Relaxed surfaces of SnMg2Te3 (P63/mmc)

Miller indices refer to the conventional cell with roughly a = 4.3 Å, c = 21.2 Å. A slab's termination, or an adsorbate's site, needn't be the most stable one. Unless it was free, the lattice is the bulk crystal's, which may come from another functional.

A (0001) slab (8 Mg, 4 Sn and 12 Te atoms), relaxed in r2SCAN+rVV10:
24
Lattice="4.2783 0 0 0 7.4102 0 0 0 35.7391" pbc="T T F"
Sn 0 7.388 7.564
Te 0 2.443 9.098
Te 2.139 6.146 9.183
Mg 2.139 3.489 10.668
Mg 0 0.19 10.943
Te 0 4.943 12.353
Te 2.139 1.246 12.652
Mg 2.139 3.803 14.105
Mg 0 7.333 14.275
Te 0 2.487 15.854
Te 2.139 6.152 15.864
Sn 2.139 3.673 17.765
Sn 0 0.032 17.975
Te 2.139 1.218 19.885
Te 0 4.963 19.875
Mg 2.139 3.782 21.464
Mg 0 7.312 21.635
Te 0 2.459 23.087
Te 2.139 6.172 23.386
Mg 2.139 3.515 24.796
Mg 0 0.216 25.071
Te 2.139 1.263 26.641
Te 0 4.969 26.556
Sn 2.139 3.727 28.175

A (0001) slab (4 Mg, 2 Sn and 6 Te atoms), relaxed in r2SCAN+rVV10 with the first 6 atoms held:
12
Lattice="4.2783 0 0 -2.1391 3.7051 0 0 0 33.7383" pbc="T T F"
Mg 0 0 12.206
Te 2.139 1.235 13.868
Sn 0 0 15.869
Te 0 2.47 17.87
Mg 0 0 19.532
Te 2.139 1.235 21.224
Te 2.139 1.235 7.227
Mg 0 0 8.722
Te 0 2.47 10.677
Mg 0 0 22.858
Te 0 2.47 24.67
Sn 0 0 26.62

A (10-13) slab (32 Mg, 16 Sn and 48 Te atoms), relaxed in r2SCAN+rVV10:
96
Lattice="8.5566 0 0 2.1391 24.1315 0 0 0 27.5605" pbc="T T F"
Sn 8.577 22.395 7.418
Mg 6.445 14.406 8.116
Te 4.317 19.579 8.332
Te 8.562 19.653 8.432
Te 8.58 3.227 8.513
Te 4.235 3.307 8.5
Te 6.499 11.798 8.526
Te 2.112 11.855 8.464
Sn 4.206 9.763 8.817
Sn 8.798 9.485 8.863
Mg 2.268 17.678 8.923
Te 6.221 7.052 9.005
Te 4.158 15.484 9.025
Te 8.582 15.766 8.978
Mg 2.196 1.387 9.111
Mg 8.591 5.845 9.145
Te 2.362 7.208 9.118
Mg 6.233 17.595 9.138
Te 6.476 23.516 9.204
Te 2.103 23.577 9.194
Mg 6.366 1.467 9.323
Mg 6.059 4.392 10.382
Mg 8.637 12.705 10.393
Mg 4.201 12.791 10.356
Sn 2.251 20.717 10.395
Mg 2.414 4.201 10.505
Sn 6.356 20.722 10.469
Te 8.589 10.043 11.803
Te 4.275 10.072 11.782
Te 2.143 17.775 11.768
Sn 6.408 7.626 11.904
Te 6.411 17.819 11.92
Mg 8.54 15.765 12.006
Te 2.153 1.768 12.055
Te 6.403 1.92 12.147
Sn 2.169 7.569 12.085
Mg 4.283 15.749 12.073
Te 8.58 5.32 12.16
Te 6.427 13.69 12.229
Mg 10.647 23.905 12.232
Te 2.125 13.69 12.287
Mg 6.478 23.898 12.317
Te 4.273 5.334 12.438
Te 4.28 21.936 12.541
Te 8.576 21.916 12.542
Mg 2.123 11.053 13.648
Mg 6.432 11.085 13.562
Sn 4.232 19.001 13.776
Sn 8.603 19.022 13.784
Mg 8.573 2.838 13.912
Mg 4.264 2.807 13.999
Te 4.258 16.107 15.019
Te 8.555 16.088 15.02
Te 6.423 8.558 15.122
Mg 6.357 14.126 15.243
Te 4.269 0.201 15.332
Te 8.571 0.202 15.274
Mg 2.188 14.119 15.328
Te 2.116 8.571 15.4
Te 4.293 11.972 15.413
Sn 8.527 6.323 15.475
Te 8.542 12.124 15.505
Mg 8.552 22.274 15.487
Te 6.424 20.204 15.641
Mg 4.295 22.259 15.554
Sn 4.287 6.266 15.657
Te 2.107 3.849 15.758
Te 6.421 3.819 15.778
Te 2.136 20.248 15.792
Mg 8.282 9.691 17.055
Sn 6.478 17.301 17.091
Mg 6.495 1.101 17.204
Mg 2.059 1.187 17.167
Mg 4.637 9.5 17.179
Sn 2.028 17.306 17.165
Mg 4.33 12.425 18.237
Te 8.333 6.683 18.443
Mg 2.105 8.047 18.416
Mg 8.5 12.505 18.45
Te 2.176 14.446 18.367
Te 6.359 14.507 18.356
Mg 6.602 20.429 18.422
Te 8.677 22.539 18.536
Te 4.475 6.84 18.555
Mg 2.01 20.346 18.638
Te 4.253 22.257 18.582
Sn 6.49 4.129 18.743
Sn 1.898 4.407 18.698
Te 4.197 2.094 19.035
Te 2.116 10.665 19.048
Te 8.584 2.037 19.096
Te 6.461 10.584 19.061
Te 4.273 18.37 19.129
Te 8.518 18.445 19.229
Mg 6.39 23.617 19.444
Sn 4.258 15.628 20.143

A (1 1 -2 12) slab (32 Mg, 16 Sn and 48 Te atoms), relaxed in r2SCAN+rVV10 with the first 48 atoms held:
96
Lattice="7.4102 0 0 0 33.4323 0 0 0 24.245" pbc="T T F"
Te 2.47 2.295 9.901
Te 4.94 19.011 9.901
Mg 3.705 16.303 9.995
Mg 3.705 33.019 9.995
Sn 3.705 5.219 10.067
Mg 3.705 10.851 10.138
Te 2.47 13.577 10.067
Sn 3.705 21.935 10.067
Mg 3.705 27.567 10.138
Te 4.94 30.293 10.067
Te 4.94 8.143 10.233
Te 2.47 24.859 10.233
Te 6.175 0.652 11.271
Te 1.235 17.368 11.271
Sn 0 3.576 11.437
Te 6.175 11.934 11.437
Mg 0 14.661 11.366
Sn 0 20.293 11.437
Te 1.235 28.651 11.437
Mg 0 31.377 11.366
Mg 0 9.208 11.509
Mg 0 25.924 11.509
Te 1.235 6.501 11.603
Te 6.175 23.217 11.603
Te 4.94 15.726 12.642
Te 2.47 32.442 12.642
Mg 3.705 13.018 12.736
Mg 3.705 29.734 12.736
Sn 3.705 1.934 12.808
Te 2.47 10.292 12.808
Sn 3.705 18.65 12.808
Te 4.94 27.008 12.808
Mg 3.705 7.566 12.879
Mg 3.705 24.282 12.879
Te 4.94 4.858 12.973
Te 2.47 21.574 12.973
Te 1.235 14.083 14.012
Te 6.175 30.799 14.012
Mg 0 11.376 14.107
Mg 0 28.092 14.107
Sn 0 0.291 14.178
Mg 0 5.923 14.25
Te 6.175 8.65 14.178
Sn 0 17.008 14.178
Mg 0 22.639 14.25
Te 1.235 25.366 14.178
Te 1.235 3.216 14.344
Te 6.175 19.932 14.344
Te 4.669 0.095 7.194
Te 2.695 5.563 7.234
Te 2.742 16.811 7.194
Te 4.715 22.279 7.234
Te 4.937 11.602 7.352
Te 2.474 28.318 7.352
Sn 3.754 8.717 7.547
Sn 3.656 25.433 7.547
Mg 3.883 2.829 7.609
Mg 3.528 19.545 7.609
Mg 3.946 14.181 7.719
Mg 3.464 30.897 7.719
Te 6.38 3.778 8.43
Te 1.031 20.495 8.43
Mg 7.003 0.943 8.603
Sn 0.281 6.559 8.577
Mg 0.407 17.659 8.603
Sn 7.129 23.275 8.577
Te 6.332 15.231 8.718
Te 1.078 31.947 8.718
Te 1.284 9.78 8.81
Mg 7.219 12.352 8.831
Te 6.126 26.496 8.81
Mg 0.191 29.068 8.831
Mg 3.514 9.874 15.414
Te 4.99 12.446 15.435
Mg 3.896 26.59 15.414
Te 2.421 29.162 15.435
Te 2.627 6.996 15.527
Te 4.783 23.712 15.527
Mg 4.112 4.568 15.642
Mg 3.298 21.284 15.642
Sn 3.987 15.667 15.668
Sn 3.424 32.383 15.668
Te 4.736 1.732 15.815
Te 2.674 18.448 15.815
Mg 0.241 8.046 16.526
Mg 7.169 24.762 16.526
Mg 7.233 2.682 16.636
Mg 0.177 19.398 16.636
Sn 0.049 13.51 16.698
Sn 7.361 30.226 16.698
Te 1.231 10.624 16.892
Te 6.179 27.34 16.892
Te 6.4 16.664 17.011
Te 1.01 33.38 17.011
Te 6.447 5.415 17.051
Te 0.964 22.131 17.051

A (10-10) slab (12 Mg, 6 Sn and 18 Te atoms), relaxed in r2SCAN+rVV10 with the first 18 atoms held:
36
Lattice="4.2783 0 0 0 21.4191 0 0 0 25.4353" pbc="T T F"
Sn 2.139 0 10.865
Mg 2.139 3.663 10.865
Mg 2.139 7.047 10.865
Sn 2.139 10.71 10.865
Mg 2.139 14.373 10.865
Mg 2.139 17.756 10.865
Te 0 2.001 12.1
Te 0 8.709 12.1
Te 0 16.064 12.1
Te 2.139 5.355 13.335
Te 2.139 12.71 13.335
Te 2.139 19.418 13.335
Sn 0 0 14.57
Mg 0 3.663 14.57
Mg 0 7.047 14.57
Sn 0 10.71 14.57
Mg 0 14.373 14.57
Mg 0 17.756 14.57
Sn 0 0.061 7.403
Mg 0 7.448 8.146
Te 2.139 9.002 8.214
Mg 0 14.853 8.166
Te 2.139 16.403 8.293
Te 2.139 1.831 8.352
Te 0 5.236 9.639
Te 0 12.621 9.61
Te 0 19.544 9.652
Te 2.139 1.911 15.825
Te 2.139 8.835 15.783
Te 2.139 15.946 15.796
Te 0 5.693 17.142
Te 0 12.541 17.083
Te 0 19.712 17.221
Mg 2.139 4.143 17.269
Mg 2.139 18.157 17.289
Sn 2.139 10.771 18.032
